Relaxed structures from a DFT study of the C11b MoSi2(110) / 11.3 Cl atoms per nm² / C11b MoSi2(110) junction

They can include metastable forms and reference structures, such as a clean host or a free molecule. Learned potentials proposed many of the starting structures, and made any amorphous part.

The stack (Cl8Mo40Si80), relaxed in r2SCAN under constraints:
128
Lattice="9.0347 0 0 4.4961 7.8366 0 0 0 40" pbc="T T F"
Si 1.114 0.645 6.5
Si 5.632 0.645 6.5
Mo 3.383 1.959 6.5
Mo 7.9 1.959 6.5
Si 5.651 3.273 6.5
Si 10.168 3.273 6.5
Si 3.362 4.564 6.5
Si 7.88 4.564 6.5
Mo 5.631 5.877 6.5
Mo 10.148 5.877 6.5
Si 7.899 7.191 6.5
Si 12.417 7.191 6.5
Mo 0 0 8.764
Mo 4.517 0 8.764
Si 2.268 1.314 8.764
Si 6.786 1.314 8.764
Si 4.497 2.604 8.764
Si 9.014 2.604 8.764
Mo 2.248 3.918 8.764
Mo 6.765 3.918 8.764
Si 4.516 5.232 8.764
Si 9.034 5.232 8.764
Si 6.745 6.523 8.764
Si 11.262 6.523 8.764
Si 1.118 0.647 11.025
Si 5.635 0.647 11.025
Mo 3.383 1.959 11.024
Mo 7.9 1.959 11.024
Si 5.647 3.271 11.025
Si 10.165 3.271 11.025
Si 3.366 4.566 11.025
Si 7.883 4.566 11.025
Mo 5.631 5.877 11.024
Mo 10.148 5.877 11.024
Si 7.895 7.189 11.025
Si 12.413 7.189 11.025
Mo 0 0 13.279
Mo 4.517 0 13.279
Si 2.269 1.314 13.309
Si 6.787 1.314 13.309
Si 4.496 2.604 13.309
Si 9.013 2.604 13.309
Mo 2.248 3.918 13.279
Mo 6.765 3.918 13.279
Si 4.517 5.233 13.309
Si 9.035 5.233 13.309
Si 6.744 6.522 13.309
Si 11.261 6.522 13.309
Si 1.1 0.637 15.525
Si 5.618 0.637 15.525
Si 5.664 3.28 15.524
Si 10.181 3.28 15.524
Si 3.348 4.556 15.525
Si 7.866 4.556 15.525
Si 7.912 7.199 15.524
Si 12.429 7.199 15.524
Mo 3.382 1.959 15.558
Mo 7.9 1.959 15.558
Mo 5.63 5.877 15.558
Mo 10.148 5.877 15.558
Cl 3.379 1.956 17.935
Cl 7.897 1.957 17.935
Cl 5.628 5.876 17.935
Cl 10.145 5.876 17.935
Cl 1.099 0.636 20.704
Cl 5.617 0.636 20.704
Cl 3.348 4.554 20.704
Cl 7.865 4.554 20.704
Mo 1.097 0.634 23.081
Mo 5.614 0.634 23.081
Si 3.379 1.956 23.114
Si 7.896 1.956 23.114
Si 5.581 3.231 23.115
Si 10.098 3.231 23.115
Mo 3.345 4.552 23.081
Mo 7.862 4.552 23.081
Si 5.627 5.874 23.114
Si 10.144 5.874 23.114
Si 7.829 7.149 23.115
Si 12.346 7.149 23.115
Si 2.21 1.278 25.33
Si 6.727 1.278 25.33
Si 6.749 3.907 25.33
Si 11.266 3.907 25.33
Si 4.458 5.197 25.33
Si 8.975 5.197 25.33
Si 8.997 7.826 25.33
Si 13.514 7.826 25.33
Mo 4.479 2.593 25.359
Mo 8.997 2.593 25.359
Mo 6.727 6.511 25.359
Mo 11.245 6.511 25.359
Mo 1.097 0.634 27.615
Mo 5.614 0.634 27.615
Si 3.361 1.945 27.613
Si 7.879 1.945 27.613
Si 5.597 3.24 27.613
Si 10.114 3.24 27.613
Mo 3.345 4.552 27.615
Mo 7.862 4.552 27.615
Si 5.609 5.864 27.613
Si 10.127 5.864 27.613
Si 7.845 7.158 27.613
Si 12.363 7.158 27.613
Si 2.211 1.279 29.875
Si 6.728 1.279 29.875
Mo 4.479 2.593 29.875
Mo 8.997 2.593 29.875
Si 6.748 3.906 29.875
Si 11.265 3.906 29.875
Si 4.459 5.197 29.875
Si 8.976 5.197 29.875
Mo 6.727 6.511 29.875
Mo 11.245 6.511 29.875
Si 8.996 7.825 29.875
Si 13.513 7.825 29.875
Mo 1.096 0.633 32.139
Mo 5.614 0.633 32.139
Si 3.365 1.947 32.139
Si 7.882 1.947 32.139
Si 5.593 3.238 32.139
Si 10.111 3.238 32.139
Mo 3.345 4.552 32.139
Mo 7.862 4.552 32.139
Si 5.613 5.866 32.139
Si 10.13 5.866 32.139
Si 7.841 7.156 32.139
Si 12.359 7.156 32.139

The stack (Cl8Mo40Si80), relaxed in r2SCAN under constraints:
128
Lattice="9.0347 0 0 4.4961 7.8366 0 0 0 40" pbc="T T F"
Si 1.114 0.645 6.5
Si 5.632 0.645 6.5
Mo 3.383 1.959 6.5
Mo 7.9 1.959 6.5
Si 5.651 3.273 6.5
Si 10.168 3.273 6.5
Si 3.362 4.564 6.5
Si 7.88 4.564 6.5
Mo 5.631 5.877 6.5
Mo 10.148 5.877 6.5
Si 7.899 7.191 6.5
Si 12.417 7.191 6.5
Mo 0 0 8.764
Mo 4.517 0 8.764
Si 2.268 1.314 8.764
Si 6.786 1.314 8.764
Si 4.497 2.604 8.764
Si 9.014 2.604 8.764
Mo 2.248 3.918 8.764
Mo 6.765 3.918 8.764
Si 4.516 5.232 8.764
Si 9.034 5.232 8.764
Si 6.745 6.523 8.764
Si 11.262 6.523 8.764
Si 1.118 0.647 11.025
Si 5.635 0.647 11.025
Mo 3.383 1.959 11.024
Mo 7.9 1.959 11.024
Si 5.648 3.271 11.025
Si 10.165 3.271 11.025
Si 3.366 4.566 11.025
Si 7.883 4.566 11.025
Mo 5.631 5.877 11.024
Mo 10.148 5.877 11.024
Si 7.896 7.189 11.025
Si 12.413 7.189 11.025
Mo 0 0 13.279
Mo 4.517 0 13.279
Si 2.269 1.314 13.308
Si 6.787 1.314 13.308
Si 4.496 2.604 13.308
Si 9.013 2.604 13.308
Mo 2.248 3.918 13.279
Mo 6.765 3.918 13.279
Si 4.517 5.233 13.308
Si 9.035 5.233 13.308
Si 6.744 6.522 13.308
Si 11.261 6.522 13.308
Si 1.101 0.638 15.524
Si 5.618 0.638 15.524
Si 5.664 3.281 15.524
Si 10.182 3.281 15.524
Si 3.349 4.556 15.524
Si 7.866 4.556 15.524
Si 7.913 7.199 15.524
Si 12.43 7.199 15.524
Mo 3.383 1.959 15.557
Mo 7.9 1.959 15.557
Mo 5.631 5.877 15.557
Mo 10.148 5.877 15.557
Cl 3.383 1.959 17.935
Cl 7.9 1.959 17.935
Cl 5.631 5.877 17.935
Cl 10.148 5.878 17.935
Cl 5.644 3.272 20.712
Cl 10.161 3.272 20.712
Cl 7.892 7.19 20.712
Cl 12.409 7.19 20.712
Si 1.16 0.675 23.124
Si 5.678 0.675 23.124
Si 3.362 1.95 23.123
Si 7.879 1.95 23.123
Mo 5.644 3.272 23.091
Mo 10.161 3.272 23.091
Si 3.408 4.593 23.124
Si 7.926 4.593 23.124
Si 5.61 5.869 23.123
Si 10.128 5.869 23.123
Mo 7.892 7.19 23.091
Mo 12.409 7.19 23.091
Si 4.531 2.627 25.339
Si 9.048 2.627 25.339
Si 6.757 3.917 25.339
Si 11.275 3.917 25.339
Si 6.779 6.545 25.339
Si 11.296 6.545 25.339
Si 9.005 7.835 25.339
Si 13.523 7.835 25.339
Mo 2.261 1.313 25.368
Mo 6.779 1.313 25.368
Mo 4.509 5.231 25.368
Mo 9.027 5.231 25.368
Si 1.143 0.665 27.622
Si 5.661 0.665 27.622
Si 3.379 1.96 27.622
Si 7.896 1.96 27.622
Mo 5.644 3.272 27.623
Mo 10.161 3.272 27.623
Si 3.391 4.583 27.622
Si 7.909 4.583 27.622
Si 5.627 5.878 27.622
Si 10.144 5.878 27.622
Mo 7.892 7.19 27.623
Mo 12.409 7.19 27.623
Mo 2.261 1.313 29.883
Mo 6.779 1.313 29.883
Si 4.53 2.626 29.883
Si 9.047 2.626 29.883
Si 6.758 3.917 29.883
Si 11.276 3.917 29.883
Mo 4.509 5.231 29.883
Mo 9.027 5.231 29.883
Si 6.778 6.545 29.883
Si 11.295 6.545 29.883
Si 9.006 7.835 29.883
Si 13.524 7.835 29.883
Si 1.147 0.667 32.147
Si 5.664 0.667 32.147
Si 3.375 1.958 32.147
Si 7.893 1.958 32.147
Mo 5.644 3.272 32.147
Mo 10.161 3.272 32.147
Si 3.395 4.585 32.147
Si 7.912 4.585 32.147
Si 5.624 5.876 32.147
Si 10.141 5.876 32.147
Mo 7.892 7.19 32.147
Mo 12.409 7.19 32.147

The stack (Cl8Mo40Si80), relaxed in r2SCAN under constraints:
128
Lattice="9.0347 0 0 4.4961 7.8366 0 0 0 40" pbc="T T F"
Si 1.114 0.645 6.5
Si 5.632 0.645 6.5
Mo 3.383 1.959 6.5
Mo 7.9 1.959 6.5
Si 5.651 3.273 6.5
Si 10.168 3.273 6.5
Si 3.362 4.564 6.5
Si 7.88 4.564 6.5
Mo 5.631 5.877 6.5
Mo 10.148 5.877 6.5
Si 7.899 7.191 6.5
Si 12.417 7.191 6.5
Mo 0 0 8.764
Mo 4.517 0 8.764
Si 2.268 1.314 8.764
Si 6.786 1.314 8.764
Si 4.497 2.604 8.764
Si 9.014 2.604 8.764
Mo 2.248 3.918 8.764
Mo 6.765 3.918 8.764
Si 4.516 5.232 8.764
Si 9.034 5.232 8.764
Si 6.745 6.523 8.764
Si 11.262 6.523 8.764
Si 1.117 0.645 11.023
Si 5.637 0.644 11.034
Mo 3.384 1.955 11.017
Mo 7.9 1.958 11.018
Si 5.645 3.269 11.025
Si 10.171 3.276 11.041
Si 3.362 4.566 11.028
Si 7.884 4.568 11.02
Mo 5.626 5.877 11.023
Mo 10.147 5.879 11.014
Si 7.893 7.186 11.03
Si 12.411 7.188 11.035
Mo 9.03 0.004 13.282
Si 2.267 1.312 13.303
Si 6.783 1.31 13.318
Si 4.483 2.599 13.298
Si 9.005 2.602 13.285
Mo 6.768 3.916 13.261
Mo 11.273 3.928 13.278
Si 4.511 5.229 13.323
Si 9.036 5.237 13.308
Si 6.743 6.525 13.314
Si 11.265 6.508 13.325
Mo 9.019 7.821 13.275
Si 1.129 0.655 15.54
Mo 3.397 1.968 15.461
Si 5.651 3.302 15.469
Si 10.129 3.278 15.456
Si 7.852 4.586 15.49
Mo 5.637 5.888 15.543
Si 12.423 7.208 15.518
Si 5.575 0.659 15.551
Mo 7.891 1.976 15.579
Mo 10.131 5.878 15.565
Si 7.902 7.265 15.566
Si 3.383 4.57 15.766
Cl 3.331 3.354 17.665
Cl 7.805 2.001 17.937
Cl 10.061 5.894 17.936
Cl 5.761 5.985 17.93
Cl 5.596 3.378 20.726
Cl 10.141 3.371 20.726
Cl 7.868 7.331 20.726
Cl 12.377 7.289 20.728
Si 1.128 0.788 23.144
Si 5.648 0.789 23.143
Si 3.331 2.065 23.146
Si 7.848 2.065 23.14
Mo 5.611 3.385 23.111
Mo 10.131 3.384 23.111
Si 3.377 4.707 23.144
Si 7.895 4.708 23.138
Si 5.581 5.982 23.141
Si 10.095 5.981 23.14
Mo 7.861 7.307 23.109
Mo 12.379 7.303 23.108
Si 4.478 0.113 25.357
Si 8.995 0.112 25.358
Mo 2.23 1.427 25.388
Mo 6.748 1.427 25.387
Si 4.5 2.742 25.358
Si 9.017 2.741 25.357
Si 6.726 4.031 25.357
Si 11.243 4.031 25.358
Mo 4.478 5.346 25.387
Mo 8.995 5.345 25.386
Si 6.747 6.66 25.358
Si 11.265 6.66 25.356
Si 1.112 0.78 27.641
Si 5.63 0.78 27.641
Si 3.348 2.075 27.641
Si 7.865 2.075 27.641
Mo 5.613 3.386 27.643
Mo 10.13 3.387 27.643
Si 3.36 4.698 27.641
Si 7.878 4.698 27.641
Si 5.596 5.993 27.641
Si 10.113 5.993 27.64
Mo 7.861 7.304 27.643
Mo 12.378 7.305 27.643
Si 4.479 0.114 29.903
Si 8.996 0.114 29.903
Mo 2.23 1.427 29.903
Mo 6.747 1.427 29.903
Si 4.498 2.741 29.903
Si 9.016 2.741 29.903
Si 6.727 4.032 29.903
Si 11.244 4.032 29.903
Mo 4.478 5.346 29.903
Mo 8.995 5.346 29.903
Si 6.746 6.659 29.903
Si 11.264 6.659 29.903
Si 1.116 0.782 32.167
Si 5.633 0.782 32.167
Si 3.344 2.073 32.167
Si 7.862 2.073 32.167
Mo 5.613 3.387 32.167
Mo 10.13 3.387 32.167
Si 3.364 4.7 32.167
Si 7.881 4.7 32.167
Si 5.592 5.991 32.167
Si 10.11 5.991 32.167
Mo 7.861 7.305 32.167
Mo 12.378 7.305 32.167

The stack (Cl8Mo40Si80), relaxed in r2SCAN under constraints:
128
Lattice="9.0347 0 0 4.4961 7.8366 0 0 0 40" pbc="T T F"
Si 1.114 0.645 6.5
Si 5.632 0.645 6.5
Mo 3.383 1.959 6.5
Mo 7.9 1.959 6.5
Si 5.651 3.273 6.5
Si 10.168 3.273 6.5
Si 3.362 4.564 6.5
Si 7.88 4.564 6.5
Mo 5.631 5.877 6.5
Mo 10.148 5.877 6.5
Si 7.899 7.191 6.5
Si 12.417 7.191 6.5
Mo 0 0 8.764
Mo 4.517 0 8.764
Si 2.268 1.314 8.764
Si 6.786 1.314 8.764
Si 4.497 2.604 8.764
Si 9.014 2.604 8.764
Mo 2.248 3.918 8.764
Mo 6.765 3.918 8.764
Si 4.516 5.232 8.764
Si 9.034 5.232 8.764
Si 6.745 6.523 8.764
Si 11.262 6.523 8.764
Si 1.116 0.645 11.028
Si 5.633 0.649 11.023
Mo 3.38 1.957 11.023
Mo 7.897 1.963 11.018
Si 5.643 3.271 11.031
Si 10.162 3.271 11.025
Si 3.368 4.566 11.021
Si 7.881 4.569 11.034
Mo 5.632 5.877 11.015
Mo 10.147 5.879 11.018
Si 7.893 7.189 11.035
Si 12.419 7.193 11.041
Si 2.261 1.312 13.325
Si 6.783 1.316 13.303
Si 4.497 2.603 13.315
Si 9.002 2.597 13.298
Mo 6.754 3.933 13.276
Mo 11.281 3.923 13.261
Si 4.521 5.233 13.31
Si 9.029 5.234 13.319
Si 6.733 6.534 13.324
Si 11.254 6.518 13.285
Mo 4.498 7.825 13.278
Mo 9.014 7.833 13.282
Si 5.647 0.656 15.54
Mo 3.394 1.961 15.544
Mo 7.914 1.969 15.462
Si 10.193 3.261 15.47
Si 3.365 4.531 15.492
Si 7.914 7.19 15.518
Si 12.4 7.157 15.455
Si 5.714 3.241 15.567
Si 7.862 4.51 15.551
Mo 5.622 5.866 15.565
Mo 10.157 5.865 15.58
Si 1.127 0.663 15.77
Cl 9.08 1.225 17.67
Cl 3.545 2.018 17.931
Cl 5.589 5.795 17.937
Cl 10.122 5.789 17.938
Cl 4.933 3.641 20.864
Cl 9.42 3.603 20.856
Cl 7.156 7.563 20.859
Cl 11.704 7.576 20.855
Mo 4.916 3.637 23.242
Mo 9.431 3.634 23.242
Mo 7.162 7.557 23.24
Mo 11.682 7.557 23.241
Si 4.949 1.039 23.274
Si 9.467 1.039 23.277
Si 2.634 2.317 23.275
Si 7.15 2.315 23.277
Si 7.199 4.96 23.274
Si 11.713 4.959 23.271
Si 4.88 6.233 23.275
Si 9.399 6.232 23.27
Si 3.779 0.363 25.489
Si 8.296 0.363 25.489
Mo 1.532 1.678 25.52
Mo 6.049 1.678 25.52
Si 3.801 2.992 25.49
Si 8.319 2.993 25.489
Si 6.027 4.282 25.489
Si 10.545 4.282 25.489
Mo 3.779 5.596 25.519
Mo 8.297 5.597 25.518
Si 6.049 6.911 25.489
Si 10.566 6.91 25.489
Si 4.931 1.031 27.773
Si 9.448 1.031 27.773
Si 2.649 2.325 27.773
Si 7.166 2.326 27.773
Mo 4.914 3.637 27.775
Mo 9.431 3.637 27.775
Si 7.179 4.949 27.773
Si 11.696 4.949 27.773
Si 4.897 6.244 27.773
Si 9.415 6.244 27.773
Mo 7.162 7.555 27.775
Mo 11.679 7.555 27.775
Si 3.78 0.364 30.035
Si 8.297 0.364 30.035
Mo 1.531 1.678 30.035
Mo 6.048 1.678 30.035
Si 3.799 2.992 30.035
Si 8.316 2.992 30.035
Si 6.028 4.283 30.035
Si 10.545 4.283 30.035
Mo 3.779 5.596 30.035
Mo 8.296 5.596 30.035
Si 6.047 6.91 30.035
Si 10.565 6.91 30.035
Si 4.934 1.033 32.299
Si 9.451 1.033 32.299
Si 2.645 2.324 32.299
Si 7.162 2.324 32.299
Mo 4.913 3.637 32.299
Mo 9.431 3.637 32.299
Si 7.182 4.951 32.299
Si 11.699 4.951 32.299
Si 4.893 6.242 32.299
Si 9.41 6.242 32.299
Mo 7.161 7.556 32.299
Mo 11.679 7.556 32.299

The stack (Cl8Mo40Si80), relaxed in r2SCAN under constraints:
128
Lattice="9.0347 0 0 4.4961 7.8366 0 0 0 40" pbc="T T F"
Si 1.114 0.645 6.5
Si 5.632 0.645 6.5
Mo 3.383 1.959 6.5
Mo 7.9 1.959 6.5
Si 5.651 3.273 6.5
Si 10.168 3.273 6.5
Si 3.362 4.564 6.5
Si 7.88 4.564 6.5
Mo 5.631 5.877 6.5
Mo 10.148 5.877 6.5
Si 7.899 7.191 6.5
Si 12.417 7.191 6.5
Mo 0 0 8.764
Mo 4.517 0 8.764
Si 2.268 1.314 8.764
Si 6.786 1.314 8.764
Si 4.497 2.604 8.764
Si 9.014 2.604 8.764
Mo 2.248 3.918 8.764
Mo 6.765 3.918 8.764
Si 4.516 5.232 8.764
Si 9.034 5.232 8.764
Si 6.745 6.523 8.764
Si 11.262 6.523 8.764
Si 1.119 0.643 11.034
Si 5.634 0.644 11.023
Mo 3.382 1.957 11.018
Mo 7.901 1.954 11.017
Si 5.653 3.274 11.041
Si 10.162 3.268 11.025
Si 3.366 4.567 11.02
Si 7.879 4.565 11.028
Mo 5.63 5.878 11.015
Mo 10.143 5.875 11.023
Si 7.893 7.187 11.035
Si 12.41 7.185 11.031
Mo 4.512 0.001 13.282
Si 2.265 1.308 13.319
Si 6.784 1.309 13.303
Si 4.487 2.599 13.285
Si 9 2.596 13.298
Mo 2.25 3.914 13.261
Mo 6.755 3.925 13.278
Si 4.518 5.234 13.309
Si 9.027 5.226 13.324
Si 6.747 6.505 13.325
Si 11.259 6.522 13.315
Mo 4.502 7.818 13.276
Si 5.645 0.652 15.54
Mo 7.914 1.964 15.462
Si 5.612 3.274 15.456
Si 10.167 3.299 15.47
Si 3.334 4.582 15.491
Mo 10.153 5.885 15.543
Si 7.904 7.204 15.518
Si 1.057 0.655 15.55
Mo 3.372 1.972 15.579
Mo 5.613 5.873 15.565
Si 12.418 7.26 15.566
Si 7.899 4.565 15.768
Cl 7.849 3.347 17.67
Cl 3.279 1.992 17.938
Cl 5.537 5.89 17.937
Cl 10.28 5.99 17.931
Cl 3.944 1.645 21.527
Cl 8.454 1.656 21.521
Cl 6.197 5.556 21.526
Cl 10.705 5.559 21.527
Si 1.656 0.325 23.938
Si 6.175 0.325 23.94
Mo 3.939 1.647 23.907
Mo 8.456 1.648 23.907
Si 1.704 2.968 23.94
Si 6.22 2.968 23.941
Si 3.905 4.244 23.94
Si 8.423 4.244 23.941
Mo 6.188 5.564 23.907
Mo 10.704 5.565 23.906
Si 3.952 6.888 23.938
Si 8.469 6.887 23.94
Si 2.825 1.002 26.155
Si 7.343 1.003 26.155
Si 5.052 2.292 26.155
Si 9.569 2.292 26.155
Mo 2.804 3.606 26.185
Mo 7.321 3.606 26.185
Si 5.073 4.921 26.155
Si 9.591 4.921 26.155
Si 7.3 6.21 26.155
Si 11.817 6.21 26.155
Mo 5.052 7.525 26.184
Mo 9.569 7.525 26.185
Si 1.673 0.336 28.439
Si 6.191 0.336 28.439
Mo 3.938 1.647 28.44
Mo 8.456 1.647 28.44
Si 6.203 2.959 28.439
Si 10.72 2.959 28.439
Si 3.921 4.254 28.439
Si 8.439 4.254 28.439
Mo 6.186 5.566 28.44
Mo 10.704 5.566 28.44
Si 8.451 6.877 28.439
Si 12.968 6.877 28.439
Si 2.824 1.002 30.701
Si 7.341 1.002 30.701
Si 5.052 2.293 30.701
Si 9.57 2.293 30.701
Mo 2.803 3.607 30.701
Mo 7.321 3.607 30.701
Si 5.072 4.921 30.701
Si 9.589 4.921 30.701
Si 7.3 6.211 30.701
Si 11.818 6.211 30.701
Mo 5.051 7.525 30.701
Mo 9.569 7.525 30.701
Si 1.67 0.334 32.965
Si 6.187 0.334 32.965
Mo 3.938 1.648 32.965
Mo 8.455 1.648 32.965
Si 6.206 2.961 32.965
Si 10.724 2.961 32.965
Si 3.918 4.252 32.965
Si 8.435 4.252 32.965
Mo 6.186 5.566 32.965
Mo 10.703 5.566 32.965
Si 8.454 6.88 32.965
Si 12.972 6.88 32.965

The stack (Cl8Mo40Si80), relaxed in r2SCAN under constraints:
128
Lattice="9.0347 0 0 4.4961 7.8366 0 0 0 40" pbc="T T F"
Si 1.114 0.645 6.5
Si 5.632 0.645 6.5
Mo 3.383 1.959 6.5
Mo 7.9 1.959 6.5
Si 5.651 3.273 6.5
Si 10.168 3.273 6.5
Si 3.362 4.564 6.5
Si 7.88 4.564 6.5
Mo 5.631 5.877 6.5
Mo 10.148 5.877 6.5
Si 7.899 7.191 6.5
Si 12.417 7.191 6.5
Mo 0 0 8.764
Mo 4.517 0 8.764
Si 2.268 1.314 8.764
Si 6.786 1.314 8.764
Si 4.497 2.604 8.764
Si 9.014 2.604 8.764
Mo 2.248 3.918 8.764
Mo 6.765 3.918 8.764
Si 4.516 5.232 8.764
Si 9.034 5.232 8.764
Si 6.745 6.523 8.764
Si 11.262 6.523 8.764
Si 1.118 0.647 11.026
Si 5.635 0.647 11.026
Mo 3.383 1.959 11.024
Mo 7.9 1.959 11.024
Si 5.648 3.271 11.025
Si 10.165 3.271 11.026
Si 3.366 4.566 11.026
Si 7.883 4.565 11.026
Mo 5.631 5.877 11.024
Mo 10.148 5.877 11.024
Si 7.896 7.189 11.026
Si 12.413 7.189 11.026
Mo 0 0 13.28
Mo 4.517 0 13.279
Si 2.269 1.314 13.31
Si 6.787 1.314 13.31
Si 4.496 2.603 13.309
Si 9.013 2.603 13.31
Mo 2.248 3.918 13.279
Mo 6.765 3.918 13.279
Si 4.517 5.232 13.309
Si 9.035 5.232 13.309
Si 6.744 6.522 13.309
Si 11.261 6.522 13.31
Si 1.1 0.636 15.526
Si 5.619 0.636 15.525
Si 5.664 3.28 15.523
Si 10.182 3.279 15.524
Si 3.349 4.555 15.524
Si 7.866 4.556 15.523
Si 7.912 7.198 15.524
Si 12.43 7.199 15.526
Mo 3.383 1.958 15.558
Mo 7.899 1.96 15.558
Mo 5.631 5.876 15.554
Mo 10.147 5.876 15.559
Cl 3.386 1.951 17.938
Cl 7.893 1.974 17.944
Cl 5.628 5.867 17.938
Cl 10.144 5.866 17.938
Cl 2.267 3.813 20.971
Cl 4.53 7.706 20.972
Cl 9.27 7.81 20.978
Cl 6.84 5.167 21.246
Si 6.89 6.384 23.143
Si 6.912 1.242 23.343
Mo 2.362 3.79 23.329
Mo 4.602 7.691 23.343
Si 2.398 1.185 23.391
Si 4.634 2.469 23.369
Si 9.081 2.472 23.359
Mo 6.904 3.782 23.448
Si 9.157 5.116 23.44
Si 11.358 6.4 23.419
Mo 9.143 7.702 23.366
Si 4.601 5.09 23.453
Si 1.24 0.485 25.584
Si 5.753 0.502 25.595
Mo 3.501 1.817 25.627
Mo 8.03 1.797 25.634
Si 5.773 3.125 25.606
Si 10.289 3.123 25.59
Si 3.476 4.415 25.624
Si 7.99 4.412 25.612
Mo 5.744 5.741 25.631
Mo 10.274 5.729 25.649
Si 8.017 7.042 25.586
Si 12.542 7.05 25.6
Si 2.386 1.164 27.874
Si 6.903 1.162 27.878
Si 4.623 2.458 27.886
Si 9.143 2.457 27.875
Mo 2.371 3.771 27.891
Mo 6.89 3.768 27.892
Si 4.642 5.088 27.868
Si 9.151 5.082 27.884
Si 6.868 6.379 27.881
Si 11.39 6.381 27.889
Mo 4.619 7.692 27.895
Mo 9.132 7.69 27.886
Si 1.237 0.499 30.145
Si 5.755 0.499 30.145
Mo 3.506 1.813 30.145
Mo 8.023 1.813 30.145
Si 5.774 3.127 30.145
Si 10.291 3.127 30.145
Si 3.485 4.417 30.145
Si 8.003 4.417 30.145
Mo 5.754 5.731 30.145
Mo 10.271 5.731 30.145
Si 8.022 7.045 30.145
Si 12.539 7.045 30.145
Si 2.391 1.167 32.409
Si 6.909 1.167 32.409
Si 4.62 2.458 32.409
Si 9.137 2.458 32.409
Mo 2.371 3.772 32.409
Mo 6.888 3.772 32.409
Si 4.639 5.086 32.409
Si 9.157 5.086 32.409
Si 6.868 6.376 32.409
Si 11.385 6.376 32.409
Mo 4.619 7.69 32.409
Mo 9.136 7.69 32.409

The stack (Cl8Mo40Si80), relaxed in r2SCAN under constraints:
128
Lattice="9.0347 0 0 4.4961 7.8366 0 0 0 40" pbc="T T F"
Si 1.114 0.645 6.5
Si 5.632 0.645 6.5
Mo 3.383 1.959 6.5
Mo 7.9 1.959 6.5
Si 5.651 3.273 6.5
Si 10.168 3.273 6.5
Si 3.362 4.564 6.5
Si 7.88 4.564 6.5
Mo 5.631 5.877 6.5
Mo 10.148 5.877 6.5
Si 7.899 7.191 6.5
Si 12.417 7.191 6.5
Mo 0 0 8.764
Mo 4.517 0 8.764
Si 2.268 1.314 8.764
Si 6.786 1.314 8.764
Si 4.497 2.604 8.764
Si 9.014 2.604 8.764
Mo 2.248 3.918 8.764
Mo 6.765 3.918 8.764
Si 4.516 5.232 8.764
Si 9.034 5.232 8.764
Si 6.745 6.523 8.764
Si 11.262 6.523 8.764
Si 1.121 0.648 11.026
Si 5.632 0.647 11.024
Mo 3.382 1.961 11.011
Mo 7.898 1.955 11.019
Si 5.652 3.275 11.049
Si 10.161 3.267 11.03
Si 3.369 4.566 11.026
Si 7.88 4.565 11.024
Mo 5.63 5.879 11.011
Mo 10.146 5.873 11.019
Si 7.9 7.193 11.049
Si 12.409 7.186 11.03
Mo 4.505 0.012 13.279
Si 2.266 1.314 13.316
Si 6.782 1.312 13.32
Si 4.492 2.588 13.299
Si 9 2.605 13.301
Mo 2.254 3.904 13.261
Mo 6.753 3.93 13.279
Si 4.514 5.233 13.316
Si 9.03 5.23 13.32
Si 6.74 6.506 13.299
Si 11.248 6.523 13.301
Mo 4.502 7.822 13.261
Si 1.053 0.683 15.521
Mo 7.915 1.979 15.468
Si 5.603 3.286 15.451
Si 10.163 3.35 15.496
Si 3.301 4.602 15.521
Mo 10.163 5.898 15.468
Si 7.851 7.204 15.451
Si 12.411 7.268 15.496
Mo 3.363 1.978 15.575
Mo 5.611 5.896 15.575
Si 5.684 0.663 15.787
Si 7.932 4.581 15.786
Cl 7.848 3.36 17.691
Cl 10.096 7.278 17.691
Cl 3.262 1.994 17.933
Cl 5.51 5.912 17.933
Cl 5.6 3.527 20.738
Cl 10.102 3.575 20.732
Cl 7.847 7.445 20.738
Cl 12.35 7.493 20.732
Mo 5.596 3.556 23.124
Mo 10.11 3.561 23.124
Mo 7.844 7.474 23.124
Mo 12.358 7.48 23.124
Si 1.113 0.963 23.153
Si 5.627 0.961 23.159
Si 3.31 2.236 23.152
Si 7.832 2.237 23.158
Si 3.361 4.881 23.153
Si 7.875 4.879 23.159
Si 5.558 6.154 23.152
Si 10.08 6.155 23.158
Si 4.459 0.286 25.372
Si 8.977 0.286 25.369
Mo 2.212 1.601 25.4
Mo 6.729 1.601 25.402
Si 4.481 2.915 25.369
Si 8.999 2.915 25.371
Si 6.707 4.204 25.372
Si 11.225 4.205 25.369
Mo 4.46 5.519 25.4
Mo 8.977 5.519 25.402
Si 6.729 6.833 25.369
Si 11.247 6.834 25.371
Si 1.094 0.954 27.654
Si 5.611 0.954 27.655
Si 3.33 2.249 27.654
Si 7.847 2.248 27.655
Mo 5.594 3.561 27.656
Mo 10.112 3.56 27.656
Si 3.342 4.872 27.654
Si 7.859 4.872 27.655
Si 5.578 6.167 27.654
Si 10.095 6.167 27.655
Mo 7.842 7.479 27.656
Mo 12.36 7.478 27.656
Si 4.461 0.288 29.916
Si 8.978 0.288 29.916
Mo 2.212 1.602 29.916
Mo 6.729 1.602 29.916
Si 4.48 2.916 29.916
Si 8.997 2.916 29.916
Si 6.709 4.206 29.916
Si 11.226 4.206 29.916
Mo 4.46 5.52 29.916
Mo 8.977 5.52 29.916
Si 6.728 6.834 29.916
Si 11.245 6.834 29.916
Si 1.097 0.956 32.18
Si 5.615 0.956 32.18
Si 3.326 2.247 32.18
Si 7.843 2.247 32.18
Mo 5.594 3.561 32.18
Mo 10.112 3.561 32.18
Si 3.345 4.875 32.18
Si 7.863 4.875 32.18
Si 5.574 6.165 32.18
Si 10.091 6.165 32.18
Mo 7.842 7.479 32.18
Mo 12.36 7.479 32.18
